Relaxed structures: amorphous Si64Al36 oxynitride with 55% N

A learned potential made each cell by melting and quenching, and DFT then relaxed it at 0 K.

A cell of the glass, with its volume free (Al15N33O27Si27), relaxed in r2SCAN+rVV10:
102
Lattice="10.3697 0 0 0 10.3697 0 0 0 10.3697" pbc="T T T"
Al 7.428 8.193 0.014
O 8.721 0.044 0.253
Al 0.17 8.28 0.32
O 8.74 2.653 0.535
Si 2.315 3.286 0.515
O 4.83 5.255 0.561
N 6.042 9.312 0.615
Si 0.784 5.357 0.719
Si 8.333 6.164 1.192
N 8.883 7.858 1.196
Si 8.626 1.256 1.323
O 3.357 7.248 1.324
N 2.452 1.866 1.363
O 9.683 5.254 1.373
Si 4.125 1.46 1.634
Si 3.878 5.818 1.71
Al 2.764 8.781 1.715
N 0.992 9.283 1.658
N 2.245 4.821 1.762
Al 1.248 0.712 2.182
O 5.946 7.672 2.343
Si 5.628 9.26 2.33
N 9.917 1.155 2.399
N 4.073 10.132 2.372
N 5.004 2.635 2.468
O 7.473 5.667 2.454
N 7.491 1.246 2.678
Al 9.844 8.661 2.654
N 4.679 5.615 3.189
Si 6.203 6.35 3.193
O 0.173 7.23 3.316
Si 6.384 2.338 3.374
Si 1.844 4.539 3.515
Si 8.904 0.85 3.685
O 2.66 8.337 3.675
N 1.911 0.768 3.9
O 3.047 3.507 4.042
O 6.695 3.866 4.019
Al 4.768 4.004 3.984
N 6.102 9.513 3.97
N 0.689 3.404 4.058
N 9.112 9.532 4.208
Al 3.201 9.941 4.183
Si 1.425 7.421 4.293
O 1.977 5.886 4.365
Si 1.968 2.267 4.591
O 6.913 6.732 4.662
N 5.589 1.857 4.934
Al 7.439 8.598 4.916
N 8.878 1.873 5.019
Si 5.666 0.186 5.24
Si 9.771 3.32 5.151
O 8.965 4.735 5.395
Al 7.138 5.027 5.555
N 0.957 8.141 5.761
Si 9.989 9.218 5.785
N 4.069 10.154 5.918
N 5.174 4.535 5.952
N 2.234 2.141 6.213
O 8.72 8.096 6.159
N 7.037 10.219 6.229
Si 5.623 2.889 6.377
O 4.785 7.272 6.366
Si 8.199 1.247 6.552
O 10.315 3.245 6.733
N 7.284 2.975 6.77
N 9.826 0.217 6.885
Si 3.356 1.145 6.97
O 2.723 5.7 7.001
Si 4.359 5.787 6.951
Al 4.106 8.647 7.146
O 7.749 5.921 7.168
Al 1.55 7.02 7.239
Al 9.337 4.79 7.271
Al 0.849 1.622 7.38
N 4.698 2.062 7.592
Si 8.569 7.278 7.604
O 10.109 6.472 7.695
Al 6.914 9.922 8.047
N 2.625 8.206 8.054
N 2.322 0.619 8.183
N 7.832 1.17 8.366
O 5.091 5.8 8.425
Si 7.499 2.937 8.506
O 5.195 9.529 8.453
N 8.074 8.57 8.637
N 8.836 3.949 8.783
Al 9.405 0.124 8.937
Si 2.124 9.513 8.913
O 0.044 1.694 9.055
Si 4.747 2.562 9.275
O 0.494 9.335 9.298
N 6.157 3.55 9.376
O 3.435 3.439 9.726
Si 5.929 5.268 9.729
Si 9.839 3.078 9.767
Si 4.803 9.952 10.044
N 0.878 3.886 10.23
N 7.269 6.26 10.205
O 0.955 6.754 10.348
O 3.19 9.457 10.277
N 4.77 1.241 10.357

A cell of the glass, with its volume free (Al15N33O27Si27), relaxed in r2SCAN+rVV10:
102
Lattice="10.3846 0 0 0 10.3846 0 0 0 10.3846" pbc="T T T"
N 9.884 4.011 0.335
N 5.565 7.14 0.262
O 4.383 4.524 0.432
Si 1.046 4.711 0.363
O 8.341 2.014 0.474
Si 6.876 2.782 0.548
N 2.906 7.95 0.53
N 7.509 8.762 0.801
O 5.181 9.726 0.811
Si 4.589 0.849 0.955
N 1.057 1.702 1.039
Si 8.617 5.046 1.042
Si 9.8 2.423 1.142
O 0.327 8.044 1.201
N 7.123 4.287 1.291
Al 5.801 5.545 1.451
Al 9.222 9.276 1.478
N 5.808 1.861 1.623
Si 5.994 8.378 1.58
O 3.211 0.286 1.735
Si 3.389 4.579 1.806
N 1.69 4.9 1.891
Al 3.079 8.842 2.187
O 3.337 3.027 2.304
O 8.934 0.415 2.408
Si 1.736 0.79 2.38
N 9.343 5.681 2.443
O 6.899 6.886 2.425
N 4.464 5.521 2.677
N 9.788 2.812 2.812
Al 0.181 4.487 3.14
O 2.563 7.379 3.079
N 4.868 8.338 3.095
N 1.418 9.607 3.119
Al 0.746 7.774 3.204
Si 5.889 1.809 3.334
Si 8.36 6.791 3.253
N 9.259 8.308 3.303
Si 8.935 1.555 3.543
O 5.105 0.415 3.634
Si 3.99 6.787 3.647
N 2.026 1.525 3.88
Si 3.175 2.723 3.897
N 7.371 2.131 4.119
O 7.159 9.485 4.1
O 4.809 2.696 4.232
Si 5.564 9.435 4.351
Si 8.686 9.285 4.632
N 0.833 6.686 4.744
Al 1.239 0.159 4.785
O 8.232 6.288 4.78
N 9.63 0.522 4.923
O 0.067 4.249 4.977
N 2.845 3.657 5.225
N 3.833 6.358 5.271
O 6.354 4.385 5.612
Al 9.774 5.895 5.59
Si 7.064 2.916 5.657
Si 2.176 6.472 5.782
O 5.221 9.388 5.898
Si 1.331 3.77 5.952
O 8.616 8.638 6.076
Al 4.324 3.094 6.291
Al 5.268 5.649 6.3
Si 9.595 1.422 6.524
O 5.819 2.119 6.489
N 0.779 2.235 6.521
O 2.113 10.249 6.588
O 6.149 7.064 6.743
O 2.161 7.762 6.733
N 8.252 2.389 6.787
N 1.695 5.152 6.969
Al 7.909 7.284 6.966
N 9.156 6.004 7.255
Si 2.002 1.378 7.356
O 3.407 2.103 7.444
O 4.588 4.403 7.55
Al 5.771 8.856 7.526
O 9.787 0.223 7.6
Si 2.548 8.894 7.749
Al 6.806 1.852 7.971
O 6.673 0.17 8.367
N 4.119 8.742 8.443
Si 2.175 5.298 8.584
N 7.349 8.189 8.552
N 1.462 1.066 8.906
Al 9.584 5.892 8.914
O 3.474 6.224 8.923
N 1.241 8.827 8.907
Si 0.225 10.221 8.99
Al 4.625 3.653 9.243
N 6.225 2.835 9.374
Al 7.822 9.769 9.474
N 2.081 3.81 9.597
N 0.955 6.118 9.654
Si 4.063 7.574 9.739
Si 7.26 7.423 10.033
Si 2.084 2.085 10.065
O 3.743 1.793 10.223
N 8.373 6.195 10.194
N 9.483 10.055 10.155
Si 1.327 7.802 10.31

A cell of the glass, with its volume free (Al15N33O27Si27), relaxed in r2SCAN+rVV10:
102
Lattice="10.3412 0 0 0 10.3412 0 0 0 10.3412" pbc="T T T"
N 7.39 1.755 0.032
N 5.345 3.606 0.032
N 2.35 0.443 0.144
N 4.777 5.959 0.204
O 8.022 4.321 0.514
O 1.718 5.908 0.734
Si 2.701 9.315 0.818
N 1.89 3.352 0.886
O 1.148 8.649 0.881
Si 4.705 7.48 1.003
Si 8.334 8.167 0.963
O 0.095 0.663 1.168
Al 1.652 1.621 1.333
Si 5.238 4.798 1.366
O 5.637 8.843 1.359
Al 8.017 2.723 1.522
N 9.192 6.745 1.518
N 4.975 1.311 1.559
Al 0.71 7.011 1.599
Si 8.18 5.406 1.884
Si 5.017 10.064 2.238
N 6.504 5.61 2.252
Si 2.386 3.848 2.431
N 8.215 9.131 2.401
N 3.319 9.542 2.423
N 4.139 4.017 2.507
Al 9.439 0.154 2.577
Si 5.034 2.56 2.723
N 4.26 7.046 2.664
O 8.731 1.7 2.816
O 6.607 2.951 2.775
N 8.846 4.212 2.858
O 2.21 2.257 3.085
O 1.578 7.527 3.259
O 1.406 4.716 3.397
Si 3.181 8.119 3.39
Al 5.641 6.357 3.72
O 0.3 10.144 3.745
N 5.913 10.058 3.702
Si 7.325 9.073 3.842
Al 10.104 4.713 4.042
Al 8.088 2.879 4.053
O 4.64 1.98 4.245
O 6.996 7.49 4.36
O 9.693 6.444 4.582
Al 2.85 2.071 4.771
Al 0.868 7.316 4.923
Si 5.811 0.914 4.964
N 3.527 8.282 5.093
O 8.131 9.618 5.183
N 7.256 1.749 5.267
O 9.407 3.521 5.263
Si 0.706 10.295 5.286
N 2.348 0.483 5.411
N 4.893 5.826 5.414
Al 8.149 6.711 5.571
O 2.041 6.187 5.801
N 7.382 5.009 5.904
Si 3.605 6.78 5.948
O 2.787 3.365 5.95
N 0.736 8.739 6.037
Si 3.53 9.785 6.046
Si 8.333 0.675 6.144
N 10.029 1.006 6.198
N 5.019 0.237 6.267
Si 8.761 4.234 6.656
Si 5.857 5.156 6.651
N 9.945 5.378 7.016
O 8.061 7.566 7.242
Si 3.006 3.412 7.549
Al 1.362 5.745 7.469
O 3.637 6.889 7.588
N 7.697 0.625 7.739
O 4.671 3.972 7.682
Si 1.266 8.745 7.684
N 3.049 9.373 7.72
Al 5.959 0.01 7.902
Al 0.488 1.283 7.854
O 2.297 1.951 8.029
Al 9.556 6.875 8.018
N 8.198 3.493 8.149
N 6.081 5.824 8.212
N 5.715 8.515 8.218
N 0.93 7.276 8.376
Si 4.087 8.197 8.524
N 2.288 4.562 8.557
Si 6.917 7.323 8.602
N 0.653 9.989 8.605
Al 3.199 0.649 8.884
Si 8.205 1.824 8.856
N 4.951 1.039 9.056
O 9.816 1.827 9.15
O 8.455 6.136 9.142
Si 5.118 4.867 9.227
Si 8.759 4.566 9.383
O 10.299 4.479 9.761
Si 1.52 4.585 10.133
O 7.157 7.739 10.217
N 3.627 8.259 10.203
Si 0.313 9.878 10.249
Si 5.658 1.858 10.329
O 9.232 9.08 10.291

A cell of the glass, with its volume free (Al15N33O27Si27), relaxed in r2SCAN+rVV10:
102
Lattice="10.605 0 0 0 10.605 0 0 0 10.605" pbc="T T T"
O 9.386 4.448 0.128
Al 2.433 0.582 0.228
N 0.408 0.882 0.223
Si 5.679 4.462 0.155
O 2.603 7.119 0.299
Si 0.964 7.259 0.265
N 4.213 3.583 0.371
O 1.421 4.167 0.414
N 0.547 8.902 0.583
Si 6.6 1.102 1.18
N 7.855 2.348 1.308
Si 0.103 4.573 1.277
N 0.086 6.292 1.429
O 6.342 4.752 1.63
N 7.124 10.122 1.589
N 2.563 1.822 1.678
Al 0.696 1.801 1.845
Si 4.016 2.684 1.809
O 2.692 9.925 1.798
Si 5.617 6.227 1.936
N 5.264 1.535 2.147
Si 1.142 9.437 2.125
N 10.419 3.319 2.328
O 4.112 5.87 2.435
O 9.127 8.33 2.76
Al 8.75 2.857 2.857
Si 10.305 7.249 2.914
N 6.49 7.282 2.858
Al 7.453 8.879 2.901
N 0.701 0.266 3.015
O 1.112 8.131 3.058
Al 2.659 0.569 3.164
N 4.105 3.302 3.392
Si 4.016 4.936 3.814
Si 4.978 1.875 3.859
O 8.104 4.015 4.067
O 8.848 1.647 4.233
N 10.282 6.226 4.186
O 2.589 5.269 4.43
Al 10.353 0.713 4.545
O 7.041 9.487 4.544
N 3.87 0.727 4.557
O 5.404 5.259 4.577
Al 6.424 6.623 4.571
O 6.165 1.985 4.882
O 0.916 1.95 5.027
Al 9.128 5.13 4.965
Al 1.116 5.729 5.133
Al 7.657 2.674 5.218
O 10.572 4.302 5.704
O 7.905 6.288 5.688
O 5.641 7.71 5.787
Si 6.483 9.167 6.017
N 10.286 10.25 6.022
Si 0.81 3.014 6.191
Si 4.12 0.555 6.269
N 7.919 3.501 6.842
O 4.286 5.329 6.86
N 1.622 6.077 6.866
N 5.327 10.083 6.882
N 2.269 3.391 6.96
O 9.954 7.521 7.002
N 2.463 0.491 7.074
Si 8.338 7.098 7.149
N 7.863 8.796 7.055
Si 0.973 10.167 7.146
Al 4.997 6.848 7.207
Si 9.012 10.113 7.196
N 7.944 0.85 7.374
O 10.439 2.36 7.44
Si 2.802 4.994 7.382
N 4.607 1.817 7.468
N 1.678 8.691 7.629
Si 8.727 2.304 7.673
Si 2.978 2.041 7.804
Si 0.761 7.196 7.752
Al 7.278 4.75 8.017
O 8.844 5.684 8.132
N 6.61 6.525 8.059
Al 6.065 0.811 8.153
Si 3.104 9.052 8.456
N 10.446 10.468 8.504
N 3.985 7.635 8.554
N 3.054 5.06 9.115
Al 0.316 1.717 9.173
O 9.095 2.423 9.329
N 2.246 2.205 9.382
N 0.354 6.815 9.375
N 6.893 3.953 9.678
Si 6.576 7.087 9.696
O 3.131 10.071 9.671
Al 9.365 6.046 9.803
Si 3.648 6.532 9.816
O 6.281 8.656 9.859
N 6.446 0.732 10.025
Si 2.706 3.738 10.123
O 8.73 9.605 10.091
Si 10.287 10.018 10.22
Si 8.199 3.219 10.521
O 7.95 6.781 10.46
Si 7.171 9.84 10.522
N 5.257 6.237 10.6

A cell of the glass, with its volume free (Al15N31O26Si25), relaxed in r2SCAN+rVV10:
97
Lattice="10.3492 0 0 0 10.3492 0 0 0 10.3492" pbc="T T T"
Al 9.094 8.136 0.031
O 0.917 2.404 0.063
Si 0.523 4.049 0.081
N 9.051 6.297 0.327
N 8.516 0.985 0.601
Al 2.425 1.951 0.822
O 7.433 8.513 0.783
N 5.983 2.223 0.862
O 4.982 7.876 0.85
Al 6.818 0.593 1.097
Si 6.718 3.731 1.139
N 2.631 8.918 1.197
Si 4.136 4.848 1.278
N 10.041 9.209 1.299
N 3.26 3.414 1.575
N 0.334 4.561 1.788
Si 9.304 0.32 1.911
N 8.245 3.96 1.902
O 5.629 4.685 1.93
Si 9.029 5.59 1.88
Si 3.73 7.665 1.87
N 3.291 6.077 2.057
Si 1.018 8.741 2.161
Al 3.969 10.162 2.205
O 5.658 10.178 2.163
N 2.665 1.065 2.448
N 10.175 1.627 2.618
O 1.031 7.237 2.593
Al 7.62 8.246 2.619
Si 9.644 3.252 2.661
Al 1.649 5.652 2.865
Si 3.363 2.546 3.024
N 8.592 6.705 3.028
N 8.17 9.993 3.089
N 3.892 8.652 3.421
Al 1.202 1.24 3.751
O 4.705 2.102 3.795
N 1.064 9.586 3.799
O 6.508 7.666 3.95
O 2.157 2.893 4.075
O 7.493 2.095 4.299
N 9.667 3.742 4.267
Si 7.546 0.469 4.443
Si 2.63 9.179 4.436
Al 7.711 6.451 4.63
N 1.554 5.42 4.675
Al 5.341 8.604 4.807
Si 8.17 3.444 5.02
Si 4.763 1.109 5.109
O 7.31 4.808 5.052
N 6.017 10.319 5.055
Al 0.948 3.74 5.163
N 3.211 0.211 5.323
Al 10.271 9.179 5.353
O 2.383 7.932 5.456
O 8.877 0.143 5.591
N 0.731 1.689 5.672
Si 1.271 6.64 5.755
N 10.027 7.398 5.862
O 4.795 2.206 6.277
O 7.525 7.341 6.367
O 4.796 7.846 6.396
Si 1.936 0.724 6.46
Si 9.544 1.456 6.556
N 8.572 2.839 6.579
N 1.06 9.655 6.835
O 0.693 4.189 7.012
Al 3.145 7.909 7.206
N 1.984 6.501 7.344
Si 9.003 7.263 7.278
O 3.151 4.041 7.368
Al 6.06 6.966 7.368
Si 3.882 2.62 7.521
Al 9.381 4.087 7.603
O 2.715 1.478 7.672
O 5.554 5.334 7.681
Si 1.917 4.943 7.892
N 8.732 5.738 7.968
N 9.735 0.957 8.159
Si 0.125 9.763 8.277
N 9.419 8.425 8.529
O 3.414 8.775 8.723
N 4.907 2.771 8.832
O 6.318 7.711 8.897
Si 5.444 4.48 9.035
N 9.444 3.754 9.486
O 1.602 4.82 9.498
O 1.2 9.96 9.516
Si 8.39 5.22 9.556
Al 9.476 1.855 9.729
N 5.899 10.299 9.834
Si 5.198 1.48 9.905
N 6.889 4.516 9.922
Si 2.709 9.588 9.902
O 4.291 5.107 10.019
O 3.459 0.8 10.208
Si 6.035 8.646 10.155
